Relaxed surfaces of GaAlAs2 (P-4m2)

Miller indices refer to the conventional cell with roughly a = 4.0 Å, c = 5.7 Å. A slab's termination, or an adsorbate's site, needn't be the most stable one. Unless it was free, the lattice is the bulk crystal's, which may come from another functional.

A (100) slab (4 Al, 8 As and 4 Ga atoms), relaxed in r2SCAN+rVV10 with the first 8 atoms held:
16
Lattice="4.0011 0 0 0 5.6513 0 0 0 27.9438" pbc="T T F"
Al 2.001 2.826 10.971
As 0 4.236 10.971
Ga 0 0 12.972
As 2.001 1.415 12.972
Al 2.001 2.826 14.972
As 0 4.236 14.972
Ga 0 0 16.973
As 2.001 1.415 16.973
As 0 4.404 6.746
Al 2.001 3.224 7.401
Ga 0 5.608 8.903
As 2.001 1.387 8.973
Al 2.001 2.777 19.045
As 0 4.192 18.955
Ga 0 0.386 20.508
As 2.001 1.557 21.187

A (112) slab (7 Al, 14 As and 7 Ga atoms), relaxed in r2SCAN+rVV10:
28
Lattice="5.6584 0 0 0 7.9971 0 0 0 25.9394" pbc="T T F"
As 4.141 1.997 6.735
As 4.163 5.985 6.744
Ga 5.333 3.983 7.419
Al 5.32 7.996 7.427
Ga 2.932 1.99 8.89
Al 2.933 5.991 8.872
As 1.511 3.992 8.993
As 1.51 7.988 8.977
As 4.3 5.984 10.941
As 4.309 1.991 10.954
Al 0.075 3.99 10.992
Ga 0.073 7.983 10.987
Al 2.913 1.987 12.97
As 1.499 3.987 12.971
Ga 2.918 5.985 12.97
As 1.499 7.984 12.968
Al 0.075 7.98 14.948
As 4.309 1.983 14.985
Ga 0.073 3.987 14.953
As 4.3 5.986 14.998
As 1.511 7.979 16.947
Ga 2.932 1.983 17.049
As 1.51 3.983 16.962
Al 2.933 5.98 17.067
Al 5.32 3.974 18.513
Ga 5.333 7.988 18.52
As 4.141 1.976 19.204
As 4.163 5.985 19.196

A (001) slab (6 Al, 12 As and 6 Ga atoms), relaxed in r2SCAN+rVV10:
24
Lattice="5.6584 0 0 0 5.6584 0 0 0 30.8938" pbc="T T F"
Ga 0 0 8.161
As 1.609 1.609 8.272
As 4.049 4.049 8.272
Al 2.829 0 9.777
Al 0 2.829 9.777
As 4.245 1.413 11.208
As 1.413 4.245 11.208
Ga 0 0 12.623
Ga 2.829 2.829 12.621
As 1.415 1.415 14.038
As 4.244 4.244 14.038
Al 2.829 0 15.447
Al 0 2.829 15.447
As 4.244 1.414 16.856
As 1.414 4.244 16.856
Ga 0 0 18.273
Ga 2.829 2.829 18.271
As 1.416 1.416 19.686
As 4.242 4.242 19.686
Al 2.829 0 21.117
Al 0 2.829 21.117
As 4.438 1.22 22.622
As 1.22 4.438 22.622
Ga 2.829 2.829 22.732

A (210) slab (7 Al, 14 As and 7 Ga atoms), relaxed in r2SCAN+rVV10 with the first 12 atoms held:
28
Lattice="5.6513 0 0 0 8.9467 0 0 0 27.36" pbc="T T F"
As 1.415 0 11.443
Al 2.826 4.473 11.443
As 4.236 2.684 12.338
Ga 0 7.157 12.338
Al 2.826 0.895 13.233
As 1.415 5.368 13.233
Ga 0 3.579 14.127
As 4.236 8.052 14.127
As 1.415 1.789 15.022
Al 2.826 6.263 15.022
Ga 0 0 15.917
As 4.236 4.473 15.917
As 1.68 7 7.737
Ga 0.05 8.571 8.15
As 4.099 1.167 8.681
Ga 0.467 5.489 9.238
As 1.627 3.456 9.518
Al 2.893 8.149 9.639
Ga 0.037 1.885 10.537
As 4.234 6.282 10.539
Al 2.838 2.593 16.846
As 1.451 7.153 16.839
Ga 0.094 5.268 17.705
As 4.461 1.043 17.832
Al 3.345 7.946 18.158
As 1.293 3.321 18.697
Al 2.906 4.945 18.974
As 4.547 6.428 19.635
